Relaxed point defects in Ag2CuAsO4 (P1)

Each is one defect in a periodic cell, named by the atoms that it adds and removes. Nearby atoms may have rearranged, and its site needn't be the most stable one. Unless it was free, the lattice is the bulk crystal's, which may come from another functional.

One interstitial Ni atom (Ag16As8Cu8NiO32, charge +4), loosely relaxed in r2SCAN:
65
Lattice="-0.7887 -10.0851 0.082 5.8938 0.6728 -8.5889 4.4969 4.4225 8.504" pbc="T T T"
Ag 5.499 -4.393 -8.47
As 4.977 -6.853 -6.393
As 5.398 -1.727 -6.441
O 4.017 -8.108 -5.75
O 4.466 -2.961 -5.705
O 6.092 -0.713 -5.247
O 5.616 -5.932 -5.093
Cu 4.874 0.732 -4.357
Cu 4.445 -4.271 -4.264
Ag 2.367 -7.304 -4.196
Ag 7.729 -2.07 -4.208
O 6.293 -3.65 -3.23
O 6.679 1.42 -3.243
O 3.851 -0.362 -3.134
O 3.458 -5.367 -3.036
As 7.291 -4.591 -2.206
As 2.66 0.423 -2.152
As 7.672 0.482 -2.224
As 2.229 -4.595 -2.103
Ag 4.695 -2.33 -2.055
Ag 4.304 -7.351 -2.03
O 6.742 -0.791 -1.573
O 6.368 -5.868 -1.549
O 1.278 -5.825 -1.41
O 1.732 -0.811 -1.431
O 7.993 -3.613 -0.986
O 3.418 1.419 -0.981
O 8.4 1.443 -1.01
O 2.986 -3.633 -0.883
Ag 4.8 -4.895 -0.239
Cu 7.18 2.961 -0.182
Cu 6.817 -2.043 -0.138
Ag 5.011 -0.088 -0.135
Cu 1.373 -7.179 0.005
Cu 1.79 -2.118 0
Ag 0.015 -0.034 0.023
O 6.166 1.812 0.998
O 8.929 3.59 0.984
O 3.043 -6.615 1.091
O 5.837 -3.062 1.147
O 3.548 -1.395 1.141
O 8.544 -1.432 1.084
O 0.357 -8.255 1.285
O 0.789 -3.187 1.28
Ni 3.522 -5.07 1.948
As 4.924 2.489 1.954
Ag 6.603 -5.098 2.1
As 4.659 -2.251 2.102
Ag 7.031 -0.052 2.244
Ag 1.943 -0.132 2.334
Ag 1.124 -5.021 2.735
O 4.057 1.309 2.779
O 3.822 -3.541 2.92
O 4.734 -6.284 3.024
O 5.374 -1.321 3.334
Ag 2.282 2.151 4.246
Ag 7.161 2.241 4.213
Cu 4.067 0.101 4.28
Cu 3.654 -4.763 4.477
O 5.38 -4.253 5.44
O 5.771 0.834 5.397
O 2.637 -6.03 5.459
O 3.022 -0.978 5.452
Ag 4.182 2.122 6.594
Ag 3.793 -2.911 6.679

One interstitial Ni atom (Ag16As8Cu8NiO32), loosely relaxed in r2SCAN:
65
Lattice="-0.7887 -10.0851 0.082 5.8938 0.6728 -8.5889 4.4969 4.4225 8.504" pbc="T T T"
Ag 5.483 -4.388 -8.418
Ag 5.909 0.675 -8.39
As 4.907 -6.744 -6.397
As 5.296 -1.847 -6.411
O 4.342 -3.117 -5.818
O 4.088 -8.075 -5.734
O 5.596 -5.744 -5.205
O 5.911 -0.934 -5.102
Cu 4.394 -4.257 -4.252
Cu 4.813 0.799 -4.292
Ag 7.255 -7.182 -4.186
Ag 2.759 -2.179 -4.091
O 6.299 -3.613 -3.233
O 6.563 1.427 -3.152
O 3.387 -5.367 -3.046
O 3.854 -0.31 -3.026
As 7.352 -4.55 -2.272
As 7.657 0.471 -2.263
As 2.115 -4.586 -2.168
As 2.607 0.444 -2.094
Ag 4.698 -2.35 -1.955
Ag 4.26 -7.295 -1.892
O 6.449 -5.881 -1.713
O 6.791 -0.828 -1.595
O 1.18 -5.842 -1.482
O 1.7 -0.821 -1.411
O 8.465 1.417 -1.093
O 2.847 -3.618 -0.966
O 8.058 -3.624 -1.023
O 2.572 -8.654 -0.83
Cu 7.232 3.086 -0.279
Ag 4.783 -4.829 -0.239
Cu 6.714 -2.038 -0.14
Ag 5.038 0.029 -0.013
Cu 1.708 -6.895 0.08
Cu 1.676 -2.112 0.058
O 3.427 -6.287 1.022
O 3.518 -1.476 1.038
O 6.37 1.975 0.988
O 8.902 3.577 1.041
O 0.247 -8.077 1.125
O 5.808 -3.122 1.138
O 8.418 -1.424 1.052
O 0.727 -3.239 1.325
Ni 2.633 1.668 1.873
As 5.188 2.78 1.93
As 4.536 -2.384 2.053
Ag 6.635 -5.026 2.282
Ag 6.876 -0.055 2.273
Ag 1.612 -5.348 2.408
O 4.324 1.386 2.528
Ag 1.764 -0.485 2.562
O 3.655 -3.673 2.715
O 5.835 3.677 3.22
O 5.235 -1.4 3.264
Cu 3.92 0.237 4.051
Cu 3.664 -4.88 4.181
Ag 1.912 -2.885 4.238
Ag 6.786 -2.833 4.349
O 2.941 -0.917 5.283
O 5.629 0.762 5.296
O 2.698 -5.987 5.39
O 5.322 -4.271 5.481
Ag 3.747 -2.842 6.528
Ag 4.191 2.191 6.59

One interstitial Ni atom (Ag16As8Cu8NiO32, charge +1, atomic moments summing to 1 μB), loosely relaxed in r2SCAN:
65
Lattice="-0.7887 -10.0851 0.082 5.8938 0.6728 -8.5889 4.4969 4.4225 8.504" pbc="T T T"
Ag 5.474 -4.334 -8.444
Ag 5.851 0.663 -8.365
As 5.156 -6.851 -6.434
As 5.282 -1.845 -6.437
O 4.487 -3.302 -6.049
O 4.405 -8.27 -5.844
Ag 7.406 0.412 -5.419
O 5.797 -5.853 -5.216
O 5.726 -1.086 -4.979
Cu 4.471 -4.281 -4.392
Cu 4.734 0.849 -4.353
Ag 2.848 -2.139 -4.319
O 6.267 -3.607 -3.193
O 6.646 1.356 -3.158
O 3.509 -5.304 -3.081
O 3.831 -0.241 -3.087
As 7.315 -4.562 -2.245
As 2.244 -4.491 -2.216
As 2.559 0.474 -2.167
As 7.778 0.491 -2.213
Ag 4.748 -2.241 -2.05
Ag 4.269 -7.325 -1.955
O 6.425 -5.882 -1.649
O 1.298 -5.745 -1.568
O 6.999 -0.885 -1.583
O 1.631 -0.797 -1.535
O 8.047 -3.655 -0.997
O 2.955 -3.507 -1.011
O 8.466 1.506 -1.026
O 3.295 1.354 -0.879
Ag 5.27 0.115 -0.268
Cu 7.132 3.075 -0.217
Cu 1.362 -6.899 -0.089
Ag 4.666 -4.932 -0.136
Cu 6.792 -2.068 -0.096
Cu 1.701 -1.983 -0.021
O 3.18 -6.362 1.04
O 8.601 -1.589 1.043
O 3.578 -1.266 0.969
O 6.203 1.964 1.017
O 5.718 -3.092 1.099
O 8.801 3.596 1.118
O 0.597 -8.122 1.179
Ni 2.743 0.514 1.193
O 0.782 -3.051 1.281
As 4.961 2.736 1.93
As 4.515 -2.263 2.023
Ag 6.981 -0.1 2.136
Ag 1.571 -5.099 2.297
Ag 6.523 -4.984 2.323
O 4.016 1.395 2.475
O 3.572 -3.492 2.713
O 5.29 -1.303 3.203
O 4.848 -6.468 3.3
Cu 3.632 -4.809 4.141
Cu 4.006 0.244 4.058
Ag 1.871 -2.846 4.319
Ag 6.835 -2.721 4.303
Ag 2.318 2.249 4.332
O 5.776 0.855 5.228
O 2.653 -5.942 5.358
O 5.326 -4.194 5.407
O 3.128 -0.855 5.39
Ag 4.225 2.17 6.503
Ag 3.762 -2.854 6.619

One interstitial C atom (Ag16As8CCu8O32, charge +2), loosely relaxed in r2SCAN:
65
Lattice="-0.7887 -10.0851 0.082 5.8938 0.6728 -8.5889 4.4969 4.4225 8.504" pbc="T T T"
As 4.931 -6.588 -6.471
As 5.423 -1.829 -6.514
O 4.636 -3.131 -5.807
O 3.945 -7.753 -5.687
O 6.432 -0.867 -5.48
O 5.752 -5.69 -5.276
Cu 5.64 0.838 -5.016
Cu 4.437 -4.221 -4.267
O 4.005 -0.989 -4.265
C 3.89 0.231 -4.297
Ag 7.222 -7.156 -4.228
Ag 7.725 -2.21 -4.153
O 2.484 -9.046 -3.479
O 6.465 1.439 -3.189
O 6.147 -3.599 -3.078
O 3.557 -5.331 -2.987
As 7.521 0.496 -2.221
As 2.197 -4.736 -2.1
As 7.228 -4.526 -2.141
Ag 4.595 -2.357 -1.881
Ag 4.236 -7.317 -1.702
O 1.399 -6.16 -1.622
O 6.623 -0.786 -1.566
As 3.245 -0.078 -1.6
O 6.403 -5.842 -1.462
O 1.634 -0.65 -1.462
O 7.977 -3.518 -0.974
O 8.269 1.467 -1.036
O 2.806 -3.722 -0.876
O 3.356 1.388 -0.726
Cu 1.54 -2.061 -0.188
Cu 6.685 -1.988 -0.082
Cu 7.114 3.059 -0.051
Cu 1.229 -7.161 -0.037
Ag 4.577 -4.989 0.022
Ag 9.485 -4.986 0.038
Ag 5.163 0.115 0.301
O 0.639 -3.235 0.979
O 3.374 -1.49 0.992
O 8.407 -1.257 1.024
O 3.095 -6.455 1.142
O 5.69 -3.078 1.145
O 8.875 3.634 1.131
O 0.21 -8.155 1.22
O 6.184 2 1.252
As 4.374 -2.387 2.042
Ag 2.044 0.088 2.059
As 4.893 2.765 2.119
Ag 1.497 -5.094 2.194
Ag 6.53 -4.999 2.197
Ag 6.979 0.059 2.434
O 3.554 -3.732 2.676
O 4.005 1.476 2.786
O 4.967 -1.351 3.258
O 4.817 -6.317 3.391
Ag 6.792 -2.339 4.084
Cu 3.423 -4.873 4.167
Cu 3.781 0.202 4.181
Ag 6.807 2.081 4.537
O 2.852 -0.917 5.398
O 5.571 0.55 5.44
O 2.57 -5.925 5.469
Ag 4.038 2.138 6.503
Ag 3.74 -2.899 6.58
Ag 4.063 -0.634 8.415

One interstitial C atom (Ag16As8CCu8O32), loosely relaxed in r2SCAN:
65
Lattice="-0.7887 -10.0851 0.082 5.8938 0.6728 -8.5889 4.4969 4.4225 8.504" pbc="T T T"
Ag 5.873 0.581 -8.479
As 5.391 -1.779 -6.57
As 4.937 -6.975 -6.51
O 4.212 -8.444 -6.067
O 5.117 -3.381 -6.015
O 6.214 -0.919 -5.34
O 5.419 -6.154 -5.084
Cu 4.747 0.789 -4.479
Cu 4.5 -4.213 -4.415
Ag 2.811 -2.185 -4.323
Ag 2.326 -7.119 -4.152
Ag 8.126 2.819 -4.228
Ag 7.713 -2.135 -4.054
O 6.624 1.281 -3.283
O 6.243 -3.74 -3.162
O 3.792 -0.254 -3.202
O 3.513 -5.198 -3.111
As 7.688 0.401 -2.286
As 2.581 0.471 -2.186
Ag 4.3 -7.293 -2.088
As 7.22 -4.692 -2.142
As 2.311 -4.462 -2.111
Ag 4.692 -2.192 -2.005
O 6.947 -1.081 -1.852
O 6.246 -5.939 -1.52
O 1.437 -5.776 -1.476
O 1.741 -0.751 -1.377
O 2.621 -8.562 -1.035
O 8.219 1.31 -0.952
O 7.947 -3.745 -0.922
O 3.092 -3.518 -0.92
Cu 6.7 -2.028 -0.212
Ag 5.141 0.131 -0.172
Cu 1.368 -7.078 -0.058
Cu 7.012 3.016 -0.103
Ag -0.363 -5.024 0.035
Ag 4.658 -4.87 0.134
Cu 2.218 -1.926 0.436
O 0.436 -2.699 0.583
O 8.515 -1.55 0.978
O 3.134 -6.436 1.11
O 3.818 -1.151 1.141
O 0.45 -8.184 1.217
O 5.856 -2.933 1.194
O 6.092 1.919 1.155
O 8.484 3.439 1.439
O 2.48 -3.91 1.929
Ag 7.243 0.142 2.119
As 4.875 2.713 2.072
As 4.698 -2.161 2.314
Ag 1.189 -5.764 2.376
Ag 6.4 -4.868 2.363
Ag 2.003 -0.083 2.381
O 3.931 1.521 2.808
C 2.781 -4.002 3.084
O 5.659 -0.999 3.207
O 4.824 -6.379 3.357
Cu 4.131 0.201 4.208
Cu 3.701 -4.958 4.332
O 5.237 -4.228 5.43
O 3.141 -0.908 5.419
O 2.567 -6.142 5.541
O 5.775 0.943 5.459
Ag 4.173 2.089 6.717
Ag 3.743 -2.917 6.806

One interstitial C atom (Ag16As8CCu8O32, charge +1, atomic moments summing to 0.9 μB), loosely relaxed in r2SCAN:
65
Lattice="-0.7887 -10.0851 0.082 5.8938 0.6728 -8.5889 4.4969 4.4225 8.504" pbc="T T T"
As 5.376 -1.813 -6.547
As 4.896 -6.513 -6.368
O 4.648 -3.164 -5.872
O 6.351 -0.826 -5.498
O 3.923 -7.557 -5.439
O 5.855 -5.601 -5.286
Cu 5.522 0.865 -5.07
Ag 7.242 -7.155 -4.266
Cu 4.419 -4.184 -4.274
C 3.831 0.11 -4.311
Ag 7.695 -2.168 -4.213
O 3.933 -1.121 -4.24
O 2.47 -9.274 -3.267
O 6.514 1.454 -3.223
O 3.5 -5.34 -3.082
O 6.162 -3.57 -3.105
As 7.568 0.506 -2.267
As 7.253 -4.498 -2.182
As 2.213 -4.768 -2.099
Ag 4.604 -2.38 -1.878
Ag 4.218 -7.345 -1.758
O 1.503 -6.246 -1.607
O 6.687 -0.777 -1.594
As 3.296 -0.12 -1.573
O 6.442 -5.836 -1.533
O 1.643 -0.639 -1.518
O 8.332 1.464 -1.078
O 8.012 -3.496 -1.018
O 2.806 -3.768 -0.858
O 3.363 1.366 -0.713
Cu 1.504 -2.013 -0.227
Cu 6.736 -1.994 -0.11
Cu 7.108 3.079 -0.118
Cu 1.175 -7.214 -0.017
Ag 4.605 -5.013 -0.006
Ag 9.49 -4.939 0.065
Ag 5.3 0.159 0.267
O 0.636 -3.18 0.955
O 3.462 -1.408 1.027
O 3.08 -6.447 1.131
O 5.709 -3.109 1.081
O 8.378 -1.208 1.096
O 8.831 3.635 1.084
O 6.217 2.065 1.228
O 0.121 -8.127 1.275
As 4.463 -2.353 2.017
Ag 1.535 -5.013 2.141
Ag 2.025 0.101 2.057
As 4.898 2.779 2.089
Ag 6.595 -4.89 2.302
Ag 6.928 0.079 2.536
O 3.594 -3.66 2.674
O 4.063 1.432 2.718
O 5.16 -1.388 3.252
O 4.769 -6.313 3.39
Cu 3.809 0.201 4.125
Cu 3.488 -4.798 4.165
Ag 6.249 -2.844 4.541
Ag 6.644 2.095 4.634
O 2.887 -0.918 5.339
O 2.599 -5.877 5.418
O 5.492 0.484 5.533
Ag 3.832 -2.95 6.425
Ag 4.03 2.211 6.479
Ag 4.058 -0.672 8.427

One interstitial Co atom (Ag16As8CoCu8O32, charge +3, atomic moments summing to 1.9 μB), loosely relaxed in r2SCAN:
65
Lattice="-0.7887 -10.0851 0.082 5.8938 0.6728 -8.5889 4.4969 4.4225 8.504" pbc="T T T"
As 5.06 -6.71 -6.479
As 5.373 -1.754 -6.497
O 4.139 -7.987 -5.819
O 4.463 -3.002 -5.784
O 6.028 -0.7 -5.327
O 5.743 -5.756 -5.235
Cu 4.76 0.872 -4.458
Cu 4.54 -4.297 -4.345
Ag 2.502 -7.022 -4.225
Ag 2.807 -2.365 -4.238
Ag 7.555 -2.054 -4.203
O 6.62 1.449 -3.359
O 3.798 -0.247 -3.257
O 6.153 -3.577 -3.114
O 3.53 -5.301 -3.04
As 7.595 0.517 -2.313
As 2.267 -4.562 -2.109
As 7.147 -4.554 -2.137
As 2.726 0.453 -2.079
Ag 4.314 -7.332 -1.993
Ag 4.628 -2.19 -1.915
O 6.658 -0.755 -1.692
O 1.363 -5.855 -1.481
O 6.268 -5.859 -1.499
O 1.848 -0.843 -1.44
O 8.306 1.488 -1.098
O 3.002 -3.592 -0.908
O 7.912 -3.621 -0.92
O 3.474 1.461 -0.935
Cu 6.721 -1.841 -0.163
Cu 7.074 2.941 -0.144
Ag -0.699 -10.036 0.025
Cu 1.362 -7.049 -0.004
Ag 4.531 -5.081 0.023
Cu 1.722 -2.098 -0.001
Ag 4.872 -0.041 0.162
O 8.918 3.532 0.885
O 8.558 -1.358 1.006
O 5.819 -2.932 1.094
O 6.111 1.871 1.113
O 0.417 -8.17 1.218
O 0.744 -3.204 1.21
O 3.123 -6.43 1.263
O 3.353 -1.619 1.347
Ag 7.002 -4.736 1.367
As 4.915 2.629 2.093
As 4.599 -2.391 2.185
Ag 6.978 -0.085 2.201
Ag 1.521 -5.07 2.3
Ag 1.883 -0.049 2.33
O 3.988 1.366 2.754
O 4.205 -3.915 2.913
O 5.276 -1.359 3.366
O 5.689 3.46 3.384
Co 5.784 -4.938 3.723
Cu 4.028 0.148 4.239
Ag 1.48 -7.864 4.324
Cu 3.25 -4.783 4.262
O 2.972 -0.951 5.397
O 5.75 0.81 5.397
O 2.483 -5.951 5.472
O 5.381 -4.266 5.515
Ag 3.718 -2.919 6.597
Ag 4.171 2.152 6.573
Ag 4.08 -0.579 8.429

One interstitial Co atom (Ag16As8CoCu8O32, charge +1, atomic moments summing to 2 μB), loosely relaxed in r2SCAN:
65
Lattice="-0.7887 -10.0851 0.082 5.8938 0.6728 -8.5889 4.4969 4.4225 8.504" pbc="T T T"
As 5.307 -6.692 -6.708
As 5.305 -1.615 -6.594
O 4.528 -8.027 -5.987
O 4.446 -2.933 -5.958
O 6.023 -5.643 -5.569
O 6.184 -0.745 -5.426
Ag 3.147 -6.817 -4.615
Cu 5.019 0.886 -4.581
Cu 4.516 -4.103 -4.483
Ag 7.272 -7.186 -4.265
O 3.895 -0.159 -3.473
O 6.217 -3.519 -3.193
O 6.597 1.503 -3.246
O 3.669 -5.069 -3.085
As 2.201 -4.628 -2.294
As 7.148 -4.562 -2.214
As 7.525 0.553 -2.176
O 1.493 -6.227 -2.111
Ag 4.641 -2.321 -2.125
As 2.97 0.352 -2.133
Ag 4.304 -7.167 -1.909
O 6.278 -5.86 -1.564
O 6.561 -0.665 -1.485
O 2.735 -1.184 -1.395
O 3.81 1.3 -0.995
O 8.303 1.53 -1.009
O 7.856 -3.657 -0.947
O 2.527 -4.056 -0.745
Cu 1.398 -7.082 -0.403
Cu 1.658 -2.087 -0.211
Cu 6.622 -2.036 -0.139
Cu 7.027 3.047 -0.07
Ag 4.526 -4.954 0.147
Ag 4.734 -0.251 0.519
O 0.552 -8.179 0.878
O 0.471 -3.035 0.853
O 8.639 -1.429 0.857
O 8.731 3.813 1.043
O 3.014 -6.504 1.109
O 5.719 -3.213 1.05
O 6.057 1.901 1.159
Ag 2.064 -0.237 1.862
O 2.983 -2.477 1.987
As 4.755 2.606 2.047
Ag 1.866 -4.717 2.113
Ag 7.069 -0.089 2.095
As 4.69 -2.248 2.16
Ag 6.519 -5.07 2.411
O 3.82 1.289 2.652
O 4.867 -3.743 3.426
O 5.381 3.483 3.361
O 5.174 -1.383 3.77
Ag 7.218 2.303 4.108
Ag 1.965 -2.817 4.207
Cu 3.917 0.168 4.23
Cu 3.639 -4.91 4.291
Co 5.315 -2.826 4.919
O 2.487 -5.949 5.396
O 5.711 0.871 5.353
O 2.884 -0.893 5.492
O 5.24 -4.511 5.991
Ag 4.098 2.202 6.514
Ag 3.412 -2.782 6.817
Ag 4.188 -0.559 8.409
Ag 3.726 -5.663 8.464

One interstitial Co atom (Ag16As8CoCu8O32, charge -1), loosely relaxed in r2SCAN:
65
Lattice="-0.7887 -10.0851 0.082 5.8938 0.6728 -8.5889 4.4969 4.4225 8.504" pbc="T T T"
As 5.346 -6.666 -6.694
As 5.269 -1.625 -6.64
O 4.404 -2.919 -5.969
O 4.751 -8.019 -5.859
O 6.113 -5.59 -5.604
O 6.217 -0.793 -5.492
Ag 3.072 -7.088 -4.633
Cu 5.082 0.764 -4.57
Cu 4.515 -4.078 -4.493
Ag 7.238 -7.164 -4.195
O 3.943 -0.257 -3.447
O 3.659 -5.099 -3.156
O 6.56 1.506 -3.196
O 6.198 -3.53 -3.142
As 2.205 -4.629 -2.356
As 7.143 -4.56 -2.166
As 2.993 0.333 -2.152
O 1.429 -6.163 -2.126
As 7.513 0.569 -2.139
Ag 4.629 -2.378 -2.002
Ag 4.263 -7.119 -1.933
O 6.249 -5.845 -1.523
O 6.564 -0.658 -1.46
O 2.739 -1.174 -1.353
O 3.819 1.311 -1.029
O 8.283 1.557 -0.975
O 7.887 -3.682 -0.905
O 2.557 -4.02 -0.825
Cu 1.382 -7.047 -0.449
Cu 1.658 -2.113 -0.186
Cu 6.64 -2.006 -0.105
Cu 6.985 3.055 -0.041
Ag 4.521 -4.902 0.172
Ag 4.663 -0.256 0.521
O 0.532 -8.138 0.817
O 0.355 -3.059 0.756
O 8.592 -1.424 0.978
O 3.021 -6.49 1.053
O 5.71 -3.167 1.082
O 8.693 3.862 1.075
O 6.039 1.883 1.174
O 2.867 -2.712 1.81
Ag 2.095 -0.266 1.908
As 4.727 2.62 2.021
As 4.536 -2.261 2.111
Ag 1.808 -4.724 2.182
Ag 6.924 -0.197 2.289
Ag 6.494 -5.012 2.489
O 3.751 1.347 2.632
O 5.347 3.494 3.339
O 4.75 -3.744 3.389
O 5.11 -1.402 3.714
Ag 7.204 2.326 4.087
Ag 1.995 -2.76 4.225
Cu 3.859 0.218 4.205
Cu 3.572 -4.891 4.312
Co 5.307 -2.819 4.862
O 5.726 0.883 5.286
O 2.468 -5.966 5.442
O 2.878 -0.843 5.523
O 5.28 -4.542 5.928
Ag 4.123 2.176 6.519
Ag 3.437 -2.885 6.683
Ag 4.13 -0.631 8.354
Ag 4.581 4.419 8.373

One interstitial Co atom (Ag16As8CoCu8O32, charge -3), loosely relaxed in r2SCAN:
65
Lattice="-0.7887 -10.0851 0.082 5.8938 0.6728 -8.5889 4.4969 4.4225 8.504" pbc="T T T"
Ag 5.925 0.651 -8.447
Ag 5.498 -4.246 -8.238
As 4.777 -6.753 -6.325
As 5.282 -1.679 -6.283
O 3.891 -8.069 -5.725
O 4.418 -2.952 -5.557
O 6.017 -0.634 -5.146
O 5.438 -5.865 -5.024
Cu 4.818 0.853 -4.205
Cu 4.318 -4.257 -4.06
Ag 2.305 -7.229 -3.96
Ag 2.554 -2.315 -3.879
O 6.348 -3.725 -3.228
O 6.644 1.602 -3.236
O 3.35 -5.423 -2.852
O 3.97 -0.286 -2.886
As 7.742 0.522 -2.462
As 7.527 -4.558 -2.315
Ag 4.734 -2.375 -1.958
As 2.581 0.292 -2.028
O 6.952 -0.891 -1.933
Ag 4.383 -7.465 -1.811
As 2.111 -5.012 -1.667
O 6.879 -5.984 -1.625
O 1.776 -1.157 -1.602
O 0.713 -5.998 -1.386
O 8.23 -3.558 -1.121
O 8.434 1.329 -1.119
O 3.043 1.097 -0.616
O 2.988 -6.356 -0.46
Ag 5.408 -4.777 -0.294
O 2.672 -3.959 -0.35
Cu 6.846 -1.868 -0.315
Cu 7.245 2.898 -0.179
Ag 5.15 0.156 -0.08
Cu 1.635 -2.123 0.066
Cu 1.478 -7.217 0.356
Co 3.312 -5.264 0.935
O 5.99 -2.896 1.056
O 3.577 -1.384 1.051
O 6.124 1.99 1.092
O 8.825 3.62 1.116
O 8.352 -1.291 1.189
O 0.151 -8.172 1.357
O 0.711 -3.087 1.47
As 4.616 -2.376 1.951
As 4.162 -7.099 2.062
O 3.806 -3.865 2.335
Ag 2.033 -0.115 2.344
Ag 6.819 0.118 2.448
Ag 1.352 -5.458 2.544
Ag 6.523 -5.021 2.455
O 4.059 1.626 2.713
O 5.886 3.592 3.327
O 5.157 -1.603 3.363
Cu 3.693 -4.81 3.994
Ag 1.821 -2.882 3.995
Ag 1.55 -7.856 4.229
Cu 4.744 0.546 4.199
O 2.963 -0.615 4.912
O 2.836 -5.928 5.261
O 5.363 -4.407 5.509
Ag 3.75 -2.725 5.866
O 5.774 0.621 5.871
Ag 4.149 2.17 6.585

One interstitial Co atom (Ag16As8CoCu8O32, atomic moments summing to 1 μB), loosely relaxed in r2SCAN:
65
Lattice="-0.7887 -10.0851 0.082 5.8938 0.6728 -8.5889 4.4969 4.4225 8.504" pbc="T T T"
As 5.32 -6.689 -6.7
As 5.268 -1.63 -6.604
O 4.615 -8.048 -5.952
O 4.405 -2.938 -5.952
O 6.052 -5.631 -5.58
O 6.172 -0.772 -5.446
Ag 3.118 -6.905 -4.645
Cu 5.032 0.844 -4.575
Cu 4.507 -4.109 -4.483
Ag 7.257 -7.18 -4.23
O 3.933 -0.206 -3.45
O 6.188 -3.537 -3.162
O 6.571 1.511 -3.227
O 3.658 -5.1 -3.109
As 2.204 -4.634 -2.303
As 7.144 -4.572 -2.2
As 7.511 0.559 -2.169
O 1.462 -6.196 -2.087
As 2.979 0.334 -2.144
Ag 4.624 -2.366 -2.017
Ag 4.284 -7.153 -1.906
O 6.275 -5.867 -1.548
O 6.55 -0.652 -1.477
O 2.679 -1.188 -1.41
O 3.788 1.299 -1.002
O 8.294 1.539 -1.005
O 7.89 -3.686 -0.943
O 2.552 -4.031 -0.769
Cu 1.367 -7.069 -0.415
Cu 1.638 -2.103 -0.19
Cu 6.64 -2.037 -0.151
Cu 7 3.04 -0.057
Ag 4.53 -4.943 0.172
Ag 4.708 -0.24 0.506
O 0.395 -3.057 0.818
O 0.543 -8.17 0.856
O 8.613 -1.439 0.909
O 5.696 -3.189 1.043
O 3.016 -6.502 1.09
O 8.685 3.824 1.075
O 6.042 1.889 1.168
O 2.89 -2.56 1.901
Ag 2.081 -0.249 1.89
As 4.74 2.608 2.044
Ag 1.847 -4.712 2.115
As 4.595 -2.237 2.114
Ag 7.002 -0.14 2.152
Ag 6.496 -5.016 2.453
O 3.785 1.316 2.652
O 4.765 -3.736 3.387
O 5.368 3.486 3.356
O 5.168 -1.407 3.814
Ag 7.21 2.31 4.115
Ag 1.941 -2.798 4.211
Cu 3.911 0.191 4.227
Cu 3.573 -4.899 4.27
Co 5.318 -2.834 4.886
O 5.726 0.876 5.34
O 2.472 -5.96 5.4
O 2.865 -0.88 5.497
O 5.285 -4.52 5.899
Ag 4.103 2.194 6.509
Ag 3.402 -2.822 6.741
Ag 4.141 -0.598 8.377
Ag 4.515 4.402 8.416

One interstitial Co atom (Ag16As8CoCu8O32, charge +2, atomic moments summing to 3 μB), loosely relaxed in r2SCAN:
65
Lattice="-0.7887 -10.0851 0.082 5.8938 0.6728 -8.5889 4.4969 4.4225 8.504" pbc="T T T"
As 5.062 -6.719 -6.483
As 5.379 -1.766 -6.51
O 4.136 -8.001 -5.838
O 4.494 -3.038 -5.826
O 6.018 -0.709 -5.333
O 5.753 -5.781 -5.239
Cu 4.751 0.867 -4.478
Cu 4.503 -4.261 -4.334
Ag 2.526 -7.014 -4.232
Ag 2.809 -2.325 -4.193
Ag 7.561 -2.051 -4.21
O 6.585 1.436 -3.351
O 3.832 -0.246 -3.244
O 6.172 -3.584 -3.137
O 3.522 -5.289 -3.041
As 7.572 0.513 -2.312
As 2.255 -4.561 -2.11
As 7.162 -4.553 -2.148
As 2.75 0.457 -2.084
Ag 4.314 -7.301 -1.974
Ag 4.641 -2.22 -1.906
O 6.638 -0.765 -1.691
O 1.372 -5.87 -1.484
O 6.293 -5.87 -1.532
O 1.867 -0.843 -1.465
O 8.278 1.472 -1.09
O 2.996 -3.599 -0.904
O 7.919 -3.621 -0.925
O 3.492 1.455 -0.93
Cu 6.731 -1.833 -0.154
Cu 7.046 2.978 -0.146
Ag -0.687 -10.038 0.032
Cu 1.336 -7.048 -0.008
Ag 4.522 -5.062 0.042
Cu 1.72 -2.072 -0.014
Ag 4.888 -0.035 0.19
O 8.923 3.514 0.87
O 8.555 -1.367 1.007
O 5.835 -2.923 1.105
O 6.119 1.891 1.115
O 0.409 -8.187 1.204
O 0.772 -3.189 1.203
O 3.102 -6.438 1.275
O 3.364 -1.621 1.343
Ag 6.999 -4.751 1.352
As 4.909 2.625 2.094
As 4.61 -2.381 2.191
Ag 6.991 -0.06 2.243
Ag 1.494 -5.077 2.296
Ag 1.894 -0.053 2.368
O 4.005 1.337 2.721
O 4.199 -3.916 2.894
O 5.277 -1.369 3.386
O 5.676 3.467 3.386
Co 5.775 -4.926 3.702
Cu 3.246 -4.783 4.243
Cu 3.969 0.165 4.23
Ag 1.483 -7.856 4.351
O 2.95 -0.956 5.404
O 5.713 0.797 5.421
O 2.51 -5.946 5.473
O 5.407 -4.264 5.506
Ag 3.731 -2.913 6.598
Ag 4.159 2.14 6.601
Ag 4.074 -0.561 8.435
